Relaxed structures from a DFT study of B2H6 adsorbed on bare Pt(111)

They can include metastable forms and reference structures, such as a clean host or a free molecule. Learned potentials proposed many of the starting structures, and made any amorphous part.

A slab (B2H6Pt64), relaxed in r2SCAN+rVV10 with the first 32 atoms held:
72
Lattice="11.1024 0 0 -5.5512 9.615 0 0 0 28" pbc="T T F"
Pt 0 1.603 5
Pt 2.776 1.603 5
Pt 5.551 1.603 5
Pt 8.327 1.603 5
Pt -1.388 4.006 5
Pt 1.388 4.006 5
Pt 4.163 4.006 5
Pt 6.939 4.006 5
Pt -2.776 6.41 5
Pt 0 6.41 5
Pt 2.776 6.41 5
Pt 5.551 6.41 5
Pt -4.163 8.814 5
Pt -1.388 8.814 5
Pt 1.388 8.814 5
Pt 4.163 8.814 5
Pt 1.388 0.801 7.266
Pt 4.163 0.801 7.266
Pt 6.939 0.801 7.266
Pt 9.715 0.801 7.266
Pt 0 3.205 7.266
Pt 2.776 3.205 7.266
Pt 5.551 3.205 7.266
Pt 8.327 3.205 7.266
Pt -1.388 5.609 7.266
Pt 1.388 5.609 7.266
Pt 4.163 5.609 7.266
Pt 6.939 5.609 7.266
Pt -2.776 8.012 7.266
Pt 0 8.012 7.266
Pt 2.776 8.012 7.266
Pt 5.551 8.012 7.266
Pt -1.388 2.413 9.492
Pt 1.394 2.403 9.511
Pt 4.165 2.399 9.518
Pt 6.933 2.413 9.516
Pt -0.002 4.828 9.531
Pt 2.773 4.81 9.502
Pt 5.56 4.811 9.522
Pt 1.362 7.2 9.532
Pt 4.175 7.201 9.509
Pt -2.774 9.612 9.515
Pt -0.001 9.613 9.514
Pt 2.775 9.608 9.497
Pt 5.554 9.607 9.497
Pt -2.776 4.828 9.55
Pt -4.135 7.195 9.558
Pt -1.396 7.204 9.555
Pt -0.005 1.597 11.787
Pt 2.737 1.623 11.83
Pt 5.59 1.614 11.825
Pt 8.335 1.595 11.783
Pt -1.365 3.966 11.775
Pt 1.389 4.003 11.795
Pt 4.141 4.02 11.777
Pt 6.942 3.961 11.834
Pt 2.77 6.411 11.791
Pt 5.516 6.433 11.835
Pt -4.193 8.826 11.785
Pt -1.382 8.798 11.8
Pt 1.423 8.803 11.786
Pt 4.164 8.814 11.79
Pt -2.719 6.431 12.037
Pt 0.024 6.402 11.969
H 4.169 0.834 12.686
H 6.854 5.549 12.709
B -0.403 6.429 13.978
B -2.11 6.488 14.017
H -1.223 7.42 14.325
H -1.287 5.502 14.353
H 0.46 6.413 14.799
H -2.933 6.532 14.876

A slab (B2H6Pt64), relaxed in r2SCAN+rVV10 with the first 32 atoms held:
72
Lattice="11.1024 0 0 -5.5512 9.615 0 0 0 28" pbc="T T F"
Pt 0 1.603 5
Pt 2.776 1.603 5
Pt 5.551 1.603 5
Pt 8.327 1.603 5
Pt -1.388 4.006 5
Pt 1.388 4.006 5
Pt 4.163 4.006 5
Pt 6.939 4.006 5
Pt -2.776 6.41 5
Pt 0 6.41 5
Pt 2.776 6.41 5
Pt 5.551 6.41 5
Pt -4.163 8.814 5
Pt -1.388 8.814 5
Pt 1.388 8.814 5
Pt 4.163 8.814 5
Pt 1.388 0.801 7.266
Pt 4.163 0.801 7.266
Pt 6.939 0.801 7.266
Pt 9.715 0.801 7.266
Pt 0 3.205 7.266
Pt 2.776 3.205 7.266
Pt 5.551 3.205 7.266
Pt 8.327 3.205 7.266
Pt -1.388 5.609 7.266
Pt 1.388 5.609 7.266
Pt 4.163 5.609 7.266
Pt 6.939 5.609 7.266
Pt -2.776 8.012 7.266
Pt 0 8.012 7.266
Pt 2.776 8.012 7.266
Pt 5.551 8.012 7.266
Pt 8.321 0 9.497
Pt 1.401 2.389 9.509
Pt 4.166 2.393 9.521
Pt 6.927 2.409 9.512
Pt 9.711 2.407 9.497
Pt -0.004 4.808 9.497
Pt 2.775 4.807 9.498
Pt 5.56 4.809 9.521
Pt 1.385 7.213 9.497
Pt 4.181 7.205 9.509
Pt -5.542 9.608 9.493
Pt -2.773 4.833 9.551
Pt -4.143 7.197 9.555
Pt -1.407 7.221 9.557
Pt -2.754 9.602 9.556
Pt -0.023 9.597 9.551
Pt -0.008 1.599 11.787
Pt 2.73 1.631 11.838
Pt 5.59 1.612 11.827
Pt 8.332 1.597 11.785
Pt -1.366 3.978 11.788
Pt 1.382 4.008 11.783
Pt 4.141 4.017 11.774
Pt 6.948 3.964 11.826
Pt 0.026 6.393 11.77
Pt 2.769 6.41 11.783
Pt 5.502 6.432 11.837
Pt -4.203 8.835 11.78
Pt 1.421 8.805 11.788
Pt 4.16 8.818 11.787
Pt -2.73 6.42 12.029
Pt -1.377 8.766 12.032
H 4.165 0.926 12.707
H 6.831 5.542 12.705
B -2.35 6.777 14.026
B -1.502 8.253 14.029
H -1.08 7.03 14.319
H -2.743 7.984 14.425
H -2.722 6.014 14.86
H -1.034 8.96 14.864

A slab (B2H6Pt64), relaxed in r2SCAN+rVV10 with the first 32 atoms held:
72
Lattice="11.1024 0 0 -5.5512 9.615 0 0 0 28" pbc="T T F"
Pt 0 1.603 5
Pt 2.776 1.603 5
Pt 5.551 1.603 5
Pt 8.327 1.603 5
Pt -1.388 4.006 5
Pt 1.388 4.006 5
Pt 4.163 4.006 5
Pt 6.939 4.006 5
Pt -2.776 6.41 5
Pt 0 6.41 5
Pt 2.776 6.41 5
Pt 5.551 6.41 5
Pt -4.163 8.814 5
Pt -1.388 8.814 5
Pt 1.388 8.814 5
Pt 4.163 8.814 5
Pt 1.388 0.801 7.266
Pt 4.163 0.801 7.266
Pt 6.939 0.801 7.266
Pt 9.715 0.801 7.266
Pt 0 3.205 7.266
Pt 2.776 3.205 7.266
Pt 5.551 3.205 7.266
Pt 8.327 3.205 7.266
Pt -1.388 5.609 7.266
Pt 1.388 5.609 7.266
Pt 4.163 5.609 7.266
Pt 6.939 5.609 7.266
Pt -2.776 8.012 7.266
Pt 0 8.012 7.266
Pt 2.776 8.012 7.266
Pt 5.551 8.012 7.266
Pt 2.77 0.003 9.516
Pt 5.557 0.005 9.501
Pt 8.342 0.016 9.518
Pt 1.37 2.395 9.54
Pt 4.161 2.409 9.497
Pt 6.954 2.412 9.516
Pt -0.018 4.798 9.536
Pt 2.776 4.811 9.489
Pt 5.575 4.811 9.5
Pt -4.156 7.225 9.507
Pt -1.384 7.213 9.503
Pt 1.391 7.212 9.499
Pt 4.175 7.233 9.505
Pt 0 0.034 9.561
Pt -1.369 2.412 9.572
Pt -2.746 4.79 9.558
Pt 2.817 1.626 11.79
Pt 5.542 1.6 11.78
Pt 8.311 1.577 11.816
Pt 1.443 4.045 11.767
Pt 4.173 4.025 11.781
Pt 6.901 4.048 11.833
Pt -2.757 6.441 11.785
Pt 0.021 6.439 11.793
Pt 2.79 6.426 11.78
Pt 5.563 6.41 11.776
Pt -4.123 8.818 11.845
Pt -1.375 8.826 11.788
Pt 1.396 8.819 11.782
Pt 4.147 8.808 11.848
Pt 0.045 1.656 12.042
Pt -1.32 4.059 12.032
H 8.196 3.179 12.689
H 5.558 9.442 12.759
B -0.001 2.254 14.017
B -0.804 3.763 14.013
H 0.465 3.476 14.267
H -1.217 2.576 14.452
H -1.121 4.558 14.841
H 0.48 1.567 14.862

A slab (B2H6Pt64), relaxed in r2SCAN+rVV10 with the first 32 atoms held:
72
Lattice="11.1024 0 0 -5.5512 9.615 0 0 0 28" pbc="T T F"
Pt 0 1.603 5
Pt 2.776 1.603 5
Pt 5.551 1.603 5
Pt 8.327 1.603 5
Pt -1.388 4.006 5
Pt 1.388 4.006 5
Pt 4.163 4.006 5
Pt 6.939 4.006 5
Pt -2.776 6.41 5
Pt 0 6.41 5
Pt 2.776 6.41 5
Pt 5.551 6.41 5
Pt -4.163 8.814 5
Pt -1.388 8.814 5
Pt 1.388 8.814 5
Pt 4.163 8.814 5
Pt 1.388 0.801 7.266
Pt 4.163 0.801 7.266
Pt 6.939 0.801 7.266
Pt 9.715 0.801 7.266
Pt 0 3.205 7.266
Pt 2.776 3.205 7.266
Pt 5.551 3.205 7.266
Pt 8.327 3.205 7.266
Pt -1.388 5.609 7.266
Pt 1.388 5.609 7.266
Pt 4.163 5.609 7.266
Pt 6.939 5.609 7.266
Pt -2.776 8.012 7.266
Pt 0 8.012 7.266
Pt 2.776 8.012 7.266
Pt 5.551 8.012 7.266
Pt 1.379 2.383 9.488
Pt 4.163 2.38 9.528
Pt 6.907 2.388 9.537
Pt 9.695 2.392 9.489
Pt -0.022 4.81 9.488
Pt 2.76 4.799 9.494
Pt 5.54 4.794 9.512
Pt 8.293 4.8 9.528
Pt 1.367 7.223 9.528
Pt 4.146 7.209 9.513
Pt 6.931 7.206 9.517
Pt 2.746 9.595 9.537
Pt 5.528 9.59 9.528
Pt -1.405 7.231 9.556
Pt -2.767 9.59 9.556
Pt -0.002 9.614 9.586
Pt -0.029 1.595 11.788
Pt 2.689 1.635 11.784
Pt 8.343 1.612 11.765
Pt -1.409 3.985 11.788
Pt 1.347 3.983 11.792
Pt 4.096 4.015 11.782
Pt -2.818 6.342 11.829
Pt -0.016 6.319 11.784
Pt 2.749 6.348 11.782
Pt 5.501 6.381 11.78
Pt -4.244 8.811 11.829
Pt 6.924 3.994 11.866
Pt 4.145 8.806 11.867
Pt 5.517 1.61 11.963
Pt -1.396 8.809 11.985
Pt 1.378 8.781 11.962
H -2.919 7.93 12.732
H 6.112 2.926 12.968
H 2.814 8.64 12.969
B 4.658 0.556 13.546
B 0.035 8.563 13.545
H 5.56 0.004 14.348
H 3.916 1.036 14.352
H 0.079 7.68 14.351

A slab (B2H6Pt64), relaxed in r2SCAN+rVV10 with the first 32 atoms held:
72
Lattice="11.1024 0 0 -5.5512 9.615 0 0 0 28" pbc="T T F"
Pt 0 1.603 5
Pt 2.776 1.603 5
Pt 5.551 1.603 5
Pt 8.327 1.603 5
Pt -1.388 4.006 5
Pt 1.388 4.006 5
Pt 4.163 4.006 5
Pt 6.939 4.006 5
Pt -2.776 6.41 5
Pt 0 6.41 5
Pt 2.776 6.41 5
Pt 5.551 6.41 5
Pt -4.163 8.814 5
Pt -1.388 8.814 5
Pt 1.388 8.814 5
Pt 4.163 8.814 5
Pt 1.388 0.801 7.266
Pt 4.163 0.801 7.266
Pt 6.939 0.801 7.266
Pt 9.715 0.801 7.266
Pt 0 3.205 7.266
Pt 2.776 3.205 7.266
Pt 5.551 3.205 7.266
Pt 8.327 3.205 7.266
Pt -1.388 5.609 7.266
Pt 1.388 5.609 7.266
Pt 4.163 5.609 7.266
Pt 6.939 5.609 7.266
Pt -2.776 8.012 7.266
Pt 0 8.012 7.266
Pt 2.776 8.012 7.266
Pt 5.551 8.012 7.266
Pt 0.009 0.014 9.507
Pt 2.781 0.002 9.503
Pt 5.556 0.001 9.498
Pt 8.341 0.022 9.505
Pt 1.383 2.407 9.516
Pt 4.171 2.409 9.501
Pt 6.957 2.42 9.518
Pt -0.015 4.8 9.54
Pt 2.775 4.814 9.497
Pt 5.568 4.816 9.515
Pt -1.403 7.202 9.536
Pt 1.391 7.215 9.49
Pt 4.189 7.215 9.501
Pt -1.386 2.438 9.562
Pt -2.754 4.816 9.572
Pt -4.131 7.193 9.558
Pt 0.044 1.607 11.848
Pt 2.792 1.615 11.787
Pt 5.563 1.608 11.782
Pt 8.314 1.599 11.849
Pt 1.433 4.03 11.79
Pt 4.157 4.004 11.78
Pt 6.927 3.982 11.815
Pt 0.059 6.449 11.767
Pt 2.788 6.429 11.782
Pt 5.516 6.453 11.832
Pt -4.142 8.846 11.785
Pt -1.363 8.844 11.793
Pt 1.405 8.831 11.78
Pt 4.178 8.815 11.775
Pt -1.339 4.06 12.044
Pt -2.705 6.463 12.03
H 6.816 5.589 12.686
H 9.726 2.212 12.765
B -1.386 4.66 14.017
B -2.189 6.168 14.012
H -0.919 5.883 14.264
H -2.601 4.982 14.453
H -2.503 6.964 14.841
H -0.904 3.974 14.864

A slab (B2H6Pt64), relaxed in r2SCAN+rVV10 with the first 32 atoms held:
72
Lattice="11.1024 0 0 -5.5512 9.615 0 0 0 28" pbc="T T F"
Pt 0 1.603 5
Pt 2.776 1.603 5
Pt 5.551 1.603 5
Pt 8.327 1.603 5
Pt -1.388 4.006 5
Pt 1.388 4.006 5
Pt 4.163 4.006 5
Pt 6.939 4.006 5
Pt -2.776 6.41 5
Pt 0 6.41 5
Pt 2.776 6.41 5
Pt 5.551 6.41 5
Pt -4.163 8.814 5
Pt -1.388 8.814 5
Pt 1.388 8.814 5
Pt 4.163 8.814 5
Pt 1.388 0.801 7.266
Pt 4.163 0.801 7.266
Pt 6.939 0.801 7.266
Pt 9.715 0.801 7.266
Pt 0 3.205 7.266
Pt 2.776 3.205 7.266
Pt 5.551 3.205 7.266
Pt 8.327 3.205 7.266
Pt -1.388 5.609 7.266
Pt 1.388 5.609 7.266
Pt 4.163 5.609 7.266
Pt 6.939 5.609 7.266
Pt -2.776 8.012 7.266
Pt 0 8.012 7.266
Pt 2.776 8.012 7.266
Pt 5.551 8.012 7.266
Pt 8.321 0.001 9.497
Pt 1.401 2.39 9.509
Pt 4.166 2.393 9.521
Pt 6.927 2.409 9.512
Pt 9.71 2.407 9.497
Pt -0.004 4.808 9.497
Pt 2.775 4.807 9.498
Pt 5.561 4.809 9.52
Pt 1.385 7.213 9.497
Pt 4.181 7.205 9.509
Pt -5.541 9.608 9.493
Pt -2.773 4.834 9.552
Pt -4.143 7.198 9.555
Pt -1.406 7.221 9.557
Pt -2.754 9.602 9.556
Pt -0.022 9.598 9.551
Pt -0.007 1.599 11.787
Pt 2.731 1.631 11.837
Pt 5.59 1.613 11.827
Pt 8.332 1.598 11.785
Pt -1.366 3.978 11.788
Pt 1.382 4.008 11.783
Pt 4.142 4.017 11.774
Pt 6.947 3.965 11.827
Pt 0.027 6.391 11.768
Pt 2.769 6.41 11.783
Pt 5.502 6.431 11.837
Pt -4.203 8.834 11.779
Pt 1.421 8.805 11.788
Pt 4.16 8.819 11.787
Pt -2.731 6.42 12.028
Pt -1.376 8.766 12.027
H 4.164 0.923 12.705
H 6.833 5.548 12.705
B -2.341 6.779 14.024
B -1.491 8.252 14.024
H -1.07 7.028 14.314
H -2.728 7.985 14.429
H -2.712 6.016 14.858
H -1.016 8.958 14.857

A slab (B2H6Pt64), relaxed in r2SCAN+rVV10 with the first 32 atoms held:
72
Lattice="11.1024 0 0 -5.5512 9.615 0 0 0 28" pbc="T T F"
Pt 0 1.603 5
Pt 2.776 1.603 5
Pt 5.551 1.603 5
Pt 8.327 1.603 5
Pt -1.388 4.006 5
Pt 1.388 4.006 5
Pt 4.163 4.006 5
Pt 6.939 4.006 5
Pt -2.776 6.41 5
Pt 0 6.41 5
Pt 2.776 6.41 5
Pt 5.551 6.41 5
Pt -4.163 8.814 5
Pt -1.388 8.814 5
Pt 1.388 8.814 5
Pt 4.163 8.814 5
Pt 1.388 0.801 7.266
Pt 4.163 0.801 7.266
Pt 6.939 0.801 7.266
Pt 9.715 0.801 7.266
Pt 0 3.205 7.266
Pt 2.776 3.205 7.266
Pt 5.551 3.205 7.266
Pt 8.327 3.205 7.266
Pt -1.388 5.609 7.266
Pt 1.388 5.609 7.266
Pt 4.163 5.609 7.266
Pt 6.939 5.609 7.266
Pt -2.776 8.012 7.266
Pt 0 8.012 7.266
Pt 2.776 8.012 7.266
Pt 5.551 8.012 7.266
Pt 0.001 0.008 9.497
Pt 8.321 0.017 9.507
Pt 1.388 2.404 9.497
Pt 4.166 2.406 9.502
Pt 6.946 2.405 9.522
Pt -0.021 4.818 9.545
Pt 2.774 4.812 9.498
Pt 5.572 4.804 9.507
Pt -4.153 7.208 9.496
Pt 1.369 7.198 9.537
Pt 4.159 7.216 9.498
Pt -2.758 9.601 9.524
Pt -0.009 9.605 9.531
Pt -1.386 2.438 9.556
Pt -2.753 4.803 9.553
Pt -1.367 7.22 9.56
Pt 0.023 1.589 11.788
Pt 2.775 1.613 11.78
Pt 5.544 1.601 11.778
Pt 8.339 1.567 11.833
Pt 1.417 4.004 11.763
Pt 4.162 4.016 11.778
Pt 6.899 4.036 11.832
Pt -2.788 6.446 11.773
Pt 2.792 6.423 11.789
Pt 5.552 6.421 11.78
Pt -4.171 8.822 11.783
Pt 1.402 8.814 11.789
Pt 4.169 8.818 11.784
Pt -1.387 8.834 11.928
Pt -1.326 4.044 12.036
Pt 0.025 6.424 11.974
H 8.222 3.151 12.71
H -1.426 8.928 13.467
B -0.933 4.511 14.013
B -0.105 6.005 13.981
H 0.33 4.787 14.304
H -1.348 5.72 14.375
H 0.344 6.737 14.805
H -1.302 3.771 14.87

A slab (B2H6Pt64), relaxed in rev-vdW-DF2 with the first 32 atoms held:
72
Lattice="11.1835 0 0 -5.5917 9.6852 0 0 0 28.2044" pbc="T T F"
Pt 0 1.615 5.037
Pt 2.796 1.615 5.037
Pt 5.591 1.615 5.037
Pt 8.388 1.615 5.037
Pt -1.398 4.035 5.037
Pt 1.398 4.035 5.037
Pt 4.193 4.035 5.037
Pt 6.99 4.035 5.037
Pt -2.796 6.457 5.037
Pt 0 6.457 5.037
Pt 2.796 6.457 5.037
Pt 5.592 6.457 5.037
Pt -4.193 8.878 5.037
Pt -1.398 8.878 5.037
Pt 1.398 8.878 5.037
Pt 4.193 8.878 5.037
Pt 1.398 0.807 7.319
Pt 4.193 0.807 7.319
Pt 6.99 0.807 7.319
Pt 9.786 0.807 7.319
Pt 0 3.228 7.319
Pt 2.796 3.228 7.319
Pt 5.592 3.228 7.319
Pt 8.388 3.228 7.319
Pt -1.398 5.65 7.319
Pt 1.398 5.65 7.319
Pt 4.193 5.65 7.319
Pt 6.99 5.65 7.319
Pt -2.796 8.07 7.319
Pt 0 8.07 7.319
Pt 2.796 8.07 7.319
Pt 5.592 8.07 7.319
Pt 0 0.02 9.562
Pt 2.806 0.022 9.588
Pt 5.592 0.006 9.586
Pt 8.377 0.022 9.588
Pt 4.187 2.439 9.585
Pt 6.996 2.439 9.585
Pt -1.398 2.453 9.6
Pt 1.398 2.453 9.6
Pt 5.592 4.849 9.585
Pt -2.785 4.852 9.6
Pt 0 4.851 9.634
Pt 2.786 4.852 9.599
Pt -4.185 7.278 9.56
Pt -1.374 7.266 9.623
Pt 1.374 7.266 9.623
Pt 4.185 7.278 9.56
Pt 0 1.605 11.863
Pt 2.785 1.613 11.919
Pt 5.592 1.646 11.857
Pt 8.399 1.613 11.919
Pt 4.235 4.082 11.914
Pt 6.949 4.082 11.914
Pt -2.863 6.521 11.864
Pt 2.864 6.521 11.864
Pt 5.592 6.498 11.873
Pt -4.204 8.911 11.876
Pt -1.437 8.938 11.918
Pt 1.437 8.938 11.918
Pt 4.204 8.911 11.876
Pt -1.394 4.061 12.012
Pt 1.395 4.062 12.012
Pt 0 6.475 12.07
H 2.856 3.229 12.838
H 8.329 3.231 12.838
H 0 8.235 12.835
B -0.927 5.325 13.622
B 0.927 5.325 13.622
H 0 4.811 14.421
H -1.734 5.702 14.43
H 1.733 5.704 14.43

A slab (B2H6Pt64), relaxed in vdW-DF2 with the first 32 atoms held:
72
Lattice="11.6431 0 0 -5.8215 10.0832 0 0 0 29.3636" pbc="T T F"
Pt 0 1.681 5.243
Pt 2.911 1.681 5.243
Pt 5.821 1.681 5.243
Pt 8.732 1.681 5.243
Pt -1.456 4.201 5.243
Pt 1.456 4.201 5.243
Pt 4.366 4.201 5.243
Pt 7.277 4.201 5.243
Pt -2.911 6.722 5.243
Pt 0 6.722 5.243
Pt 2.911 6.722 5.243
Pt 5.821 6.722 5.243
Pt -4.366 9.243 5.243
Pt -1.456 9.243 5.243
Pt 1.456 9.243 5.243
Pt 4.366 9.243 5.243
Pt 1.456 0.84 7.62
Pt 4.366 0.84 7.62
Pt 7.277 0.84 7.62
Pt 10.188 0.84 7.62
Pt 0 3.361 7.62
Pt 2.911 3.361 7.62
Pt 5.821 3.361 7.62
Pt 8.732 3.361 7.62
Pt -1.456 5.882 7.62
Pt 1.456 5.882 7.62
Pt 4.366 5.882 7.62
Pt 7.277 5.882 7.62
Pt -2.911 8.402 7.62
Pt 0 8.402 7.62
Pt 2.911 8.402 7.62
Pt 5.821 8.402 7.62
Pt 0 0.041 9.947
Pt -4.355 7.59 9.933
Pt 4.355 7.59 9.933
Pt 2.93 0.03 9.982
Pt 5.822 0.003 9.979
Pt 8.713 0.031 9.982
Pt 4.355 2.547 9.977
Pt 7.288 2.547 9.977
Pt -1.453 2.571 10.003
Pt 1.453 2.571 10.003
Pt -2.888 5.055 9.998
Pt 0 5.055 10.046
Pt 2.888 5.055 9.998
Pt 5.822 5.053 9.972
Pt -1.414 7.558 10.04
Pt 1.414 7.558 10.04
Pt 5.822 1.725 12.332
Pt -3.014 6.83 12.323
Pt 3.015 6.831 12.324
Pt 0 1.678 12.365
Pt 2.894 1.685 12.428
Pt 8.749 1.685 12.428
Pt 4.421 4.282 12.414
Pt 7.222 4.282 12.414
Pt 5.822 6.793 12.362
Pt -4.378 9.305 12.371
Pt -1.504 9.313 12.429
Pt 1.504 9.313 12.429
Pt 4.378 9.305 12.371
Pt -1.448 4.249 12.581
Pt 1.449 4.25 12.581
Pt 0 6.7 12.702
H 3.003 3.363 13.256
H 8.64 3.365 13.257
H 0 8.607 13.263
B -0.925 5.467 14.24
B 0.925 5.468 14.24
H 0 4.918 14.998
H -1.72 5.838 15.038
H 1.719 5.84 15.038

A slab (B2H6Pt64), relaxed in RPBE with the first 32 atoms held:
72
Lattice="11.2922 0 0 -5.6461 9.7794 0 0 0 28.4788" pbc="T T F"
Pt 0 1.63 5.085
Pt 2.824 1.63 5.085
Pt 5.646 1.63 5.085
Pt 8.469 1.63 5.085
Pt -1.412 4.074 5.085
Pt 1.412 4.074 5.085
Pt 4.234 4.074 5.085
Pt 7.058 4.074 5.085
Pt -2.824 6.52 5.085
Pt 0 6.52 5.085
Pt 2.823 6.52 5.085
Pt 5.646 6.52 5.085
Pt -4.234 8.965 5.085
Pt -1.412 8.965 5.085
Pt 1.412 8.965 5.085
Pt 4.234 8.965 5.085
Pt 1.412 0.815 7.39
Pt 4.234 0.815 7.39
Pt 7.058 0.815 7.39
Pt 9.881 0.815 7.39
Pt 0 3.26 7.39
Pt 2.823 3.26 7.39
Pt 5.646 3.26 7.39
Pt 8.469 3.26 7.39
Pt -1.412 5.705 7.39
Pt 1.412 5.705 7.39
Pt 4.234 5.705 7.39
Pt 7.058 5.705 7.39
Pt -2.824 8.149 7.39
Pt 0 8.149 7.39
Pt 2.823 8.149 7.39
Pt 5.646 8.149 7.39
Pt 0 0.021 9.65
Pt -4.224 7.348 9.647
Pt 4.224 7.348 9.647
Pt 2.835 0.022 9.679
Pt 5.646 0.004 9.675
Pt 8.457 0.022 9.678
Pt -1.41 2.479 9.693
Pt 1.411 2.479 9.693
Pt 4.228 2.462 9.675
Pt 7.065 2.462 9.675
Pt -2.809 4.898 9.692
Pt 0 4.897 9.733
Pt 2.81 4.898 9.692
Pt 5.646 4.894 9.674
Pt -1.384 7.333 9.719
Pt 1.384 7.333 9.719
Pt 0 1.616 11.974
Pt 2.811 1.629 12.036
Pt 8.481 1.629 12.036
Pt 5.646 1.66 11.968
Pt 4.277 4.12 12.028
Pt 7.016 4.12 12.029
Pt -2.897 6.587 11.973
Pt 2.897 6.588 11.973
Pt 5.646 6.56 11.981
Pt -4.243 8.998 11.986
Pt -1.449 9.023 12.034
Pt 1.449 9.023 12.034
Pt 4.243 8.998 11.986
Pt -1.408 4.102 12.151
Pt 1.409 4.103 12.151
Pt 0 6.527 12.226
H 2.886 3.257 12.931
H 8.407 3.259 12.931
H 0 8.311 12.93
B -0.929 5.357 13.775
B 0.929 5.357 13.775
H 0 4.832 14.572
H -1.726 5.725 14.596
H 1.725 5.727 14.596

A slab (Pt64), relaxed in RPBE with the first 32 atoms held:
64
Lattice="11.2922 0 0 -5.6461 9.7794 0 0 0 28.4788" pbc="T T F"
Pt 0 1.63 5.085
Pt 2.824 1.63 5.085
Pt 5.646 1.63 5.085
Pt 8.469 1.63 5.085
Pt -1.412 4.074 5.085
Pt 1.412 4.074 5.085
Pt 4.234 4.074 5.085
Pt 7.058 4.074 5.085
Pt -2.824 6.52 5.085
Pt 0 6.52 5.085
Pt 2.823 6.52 5.085
Pt 5.646 6.52 5.085
Pt -4.234 8.965 5.085
Pt -1.412 8.965 5.085
Pt 1.412 8.965 5.085
Pt 4.234 8.965 5.085
Pt 1.412 0.815 7.39
Pt 4.234 0.815 7.39
Pt 7.058 0.815 7.39
Pt 9.881 0.815 7.39
Pt 0 3.26 7.39
Pt 2.823 3.26 7.39
Pt 5.646 3.26 7.39
Pt 8.469 3.26 7.39
Pt -1.412 5.705 7.39
Pt 1.412 5.705 7.39
Pt 4.234 5.705 7.39
Pt 7.058 5.705 7.39
Pt -2.824 8.149 7.39
Pt 0 8.149 7.39
Pt 2.823 8.149 7.39
Pt 5.646 8.149 7.39
Pt 0 0 9.672
Pt 2.823 0 9.672
Pt 5.646 0 9.671
Pt 8.469 0 9.672
Pt -1.412 2.445 9.672
Pt 1.412 2.445 9.672
Pt 4.235 2.445 9.672
Pt 7.058 2.445 9.672
Pt -2.823 4.89 9.672
Pt 0 4.89 9.671
Pt 2.823 4.89 9.672
Pt 5.646 4.89 9.672
Pt -4.235 7.334 9.672
Pt -1.411 7.335 9.672
Pt 1.412 7.335 9.672
Pt 4.235 7.334 9.672
Pt 0 1.631 11.99
Pt 2.823 1.63 11.99
Pt 5.647 1.631 11.991
Pt 8.469 1.631 11.991
Pt -1.411 4.075 11.991
Pt 1.412 4.075 11.99
Pt 4.235 4.075 11.991
Pt 7.058 4.075 11.991
Pt -2.823 6.52 11.99
Pt 0 6.52 11.99
Pt 2.823 6.52 11.991
Pt 5.646 6.52 11.991
Pt -4.234 8.965 11.99
Pt -1.411 8.965 11.99
Pt 1.412 8.965 11.99
Pt 4.235 8.965 11.99
